Relaxed crystal structures

KCrH3 (P63/mmc), relaxed in r2SCAN:
{"group": "P6_3/mmc", "cell": {"a": 5.795, "c": 5.139}, "sites": [["K", "2c", "1/3", "2/3", 0.25], ["Cr", "2a", 0, 0, 0], ["H", "6h", 0.8651, 0.7302, 0.25]]}

KMgH3 (Pm-3m), relaxed in r2SCAN:
{"group": "Pm-3m", "cell": {"a": 3.993}, "sites": [["K", "1a", 0, 0, 0], ["Mg", "1b", 0.5, 0.5, 0.5], ["H", "3c", 0, 0.5, 0.5]]}

NaMgH3 (Pnma), relaxed in r2SCAN:
{"group": "Pnma", "cell": {"a": 5.413, "b": 7.603, "c": 5.332}, "sites": [["Na", "4c", 0.0317, 0.25, 0.9936], ["Mg", "4b", 0, 0, 0.5], ["H", "4c", 0.4756, 0.25, 0.08], ["H", "8d", 0.2925, 0.0419, 0.7062]]}

NaBeH3 (Pm-3m), relaxed in r2SCAN:
{"group": "Pm-3m", "cell": {"a": 3.325}, "sites": [["Na", "1a", 0, 0, 0], ["Be", "1b", 0.5, 0.5, 0.5], ["H", "3c", 0, 0.5, 0.5]]}

NaBeH3 (Pnma), relaxed in r2SCAN:
{"group": "Pnma", "cell": {"a": 3.939, "b": 4.917, "c": 10.517}, "sites": [["Na", "4c", 0.2586, 0.25, 0.0938], ["Be", "4c", 0.6835, 0.25, 0.6772], ["H", "4c", 0.8166, 0.25, 0.8046], ["H", "8d", 0.7471, 0.4897, 0.6074]]}

NaBeH3 (P212121), relaxed in r2SCAN:
{"group": "P2_12_12_1", "cell": {"a": 3.923, "b": 4.878, "c": 10.59}, "sites": [["Na", "4a", 0.2376, 0.1773, 0.1406], ["Be", "4a", 0.1861, 0.8033, 0.9295], ["H", "4a", 0.1805, 0.2869, 0.5495], ["H", "4a", 0.2445, 0.0861, 0.9094], ["H", "4a", 0.2502, 0.62, 0.8287]]}

BeH(NH2) (I212121), relaxed in r2SCAN:
{"group": "I2_12_12_1", "cell": {"a": 4.096, "b": 4.878, "c": 7.325}, "sites": [["Be", "4c", 0, 0.25, 0.1241], ["N", "4a", 0.1765, 0, 0.25], ["H", "4b", 0.25, 0.3803, 0], ["H", "8d", 0.3333, 0.0983, 0.3357]]}
